Relaxed surfaces of Ho2NiIn (Cmcm)

Miller indices refer to the conventional cell with roughly a = 3.6 Å, b = 26.0 Å, c = 3.9 Å. A slab's termination, or an adsorbate's site, needn't be the most stable one. Unless it was free, the lattice is the bulk crystal's, which may come from another functional.

A (010) slab (4 Ho, 2 In and 2 Ni atoms), relaxed in RPBE with the first 5 atoms held:
8
Lattice="3.6803 0 0 0 3.815 0 0 0 27.1848" pbc="T T F"
Ho 0 0.954 6.486
Ni 1.84 2.861 7.325
Ni 1.84 0.954 8.79
Ho 0 2.861 9.715
In 1.84 0.954 11.74
Ho 0 2.861 13.736
Ho 1.84 0.954 16.18
In 0 2.861 18.029

A (010) slab with H added as an adsorbate (1 H, 16 Ho, 8 In and 8 Ni atoms), relaxed in RPBE with the first 12 atoms held:
33
Lattice="0 7.63 0 -7.3605 -3.815 0 0 0 27.1848" pbc="T T F"
In -3.68 -0.954 6.627
In -3.68 2.861 6.627
In 0 2.861 6.627
In 0 6.676 6.627
Ho -5.52 -2.861 8.474
Ho -5.52 0.954 8.474
Ho -1.84 0.954 8.474
Ho -1.84 4.769 8.474
Ho -3.68 -0.954 10.913
Ho -3.68 2.861 10.913
Ho 0 2.861 10.913
Ho 0 6.676 10.913
In -5.521 -2.86 12.922
In -5.519 0.955 12.922
In -1.84 0.96 12.932
In -1.84 4.762 12.931
Ho -3.668 -0.953 14.944
Ho -0.012 6.676 14.944
Ho -3.679 2.863 14.953
Ho -0.002 2.863 14.953
Ni -5.525 -2.859 15.881
Ni -1.84 0.93 15.869
Ni -5.516 0.955 15.881
Ni -1.84 4.812 15.883
Ni -5.5 -0.952 17.339
Ni -5.541 2.863 17.339
Ni -1.84 2.871 17.314
Ni -1.84 6.651 17.485
Ho -7.346 0.939 18.172
Ho -3.667 0.957 18.168
Ho -0.014 0.957 18.168
Ho -3.695 4.754 18.172
H -1.84 -0.639 19.049

A (010) slab with CO added as an adsorbate (1 C, 16 Ho, 8 In, 8 Ni and 1 O atoms), relaxed in RPBE with the first 12 atoms held:
34
Lattice="0 7.63 0 -7.3605 -3.815 0 0 0 27.1848" pbc="T T F"
In -3.68 -0.954 6.627
In -3.68 2.861 6.627
In 0 2.861 6.627
In 0 6.676 6.627
Ho -5.52 -2.861 8.474
Ho -5.52 0.954 8.474
Ho -1.84 0.954 8.474
Ho -1.84 4.769 8.474
Ho -3.68 -0.954 10.913
Ho -3.68 2.861 10.913
Ho 0 2.861 10.913
Ho 0 6.676 10.913
In -5.521 -2.849 12.931
In -5.521 0.939 12.941
In -1.84 0.954 12.92
In -1.841 4.769 12.92
Ho -3.657 2.859 14.944
Ho -0.024 6.674 14.944
Ho -3.649 -0.952 14.986
Ho -0.032 2.863 14.986
Ni -5.52 -2.807 15.761
Ni -5.521 0.911 15.789
Ni -1.854 0.954 15.954
Ni -1.827 4.769 15.954
Ni -5.521 2.886 17.102
Ni -5.521 -0.967 17.276
Ni -1.856 -0.95 17.385
Ni -1.828 2.865 17.386
Ho -7.28 -2.909 18.237
Ho -3.762 4.723 18.236
Ho -7.256 1.008 18.31
Ho -3.787 1.009 18.31
C -5.526 2.934 18.984
O -5.521 1.765 19.699

A (010) slab with CO added as an adsorbate (1 C, 16 Ho, 8 In, 8 Ni and 1 O atoms), relaxed in RPBE with the first 12 atoms held:
34
Lattice="0 7.63 0 -7.3605 -3.815 0 0 0 27.1848" pbc="T T F"
In -3.68 -0.954 6.627
In -3.68 2.861 6.627
In 0 2.861 6.627
In 0 6.676 6.627
Ho -5.52 -2.861 8.474
Ho -5.52 0.954 8.474
Ho -1.84 0.954 8.474
Ho -1.84 4.769 8.474
Ho -3.68 -0.954 10.913
Ho -3.68 2.861 10.913
Ho 0 2.861 10.913
Ho 0 6.676 10.913
In -5.521 -2.852 12.93
In -5.521 0.944 12.93
In -1.841 0.954 12.916
In -1.841 4.769 12.916
Ho -7.343 2.861 14.937
Ho -3.7 2.861 14.937
Ho -0.003 2.861 14.95
Ho -3.68 -0.954 14.95
Ni -1.842 0.954 15.845
Ni -1.842 4.768 15.845
Ni -5.522 1.017 15.919
Ni -5.522 4.706 15.919
Ni -5.523 -0.954 17.299
Ni -1.9 2.861 17.306
Ni -1.785 6.676 17.304
Ni -5.523 2.861 17.606
Ho -3.639 0.893 18.142
Ho -0.046 1.015 18.141
Ho -0.046 4.707 18.141
Ho -3.639 4.83 18.142
C -5.529 2.861 19.363
O -5.539 2.861 20.569
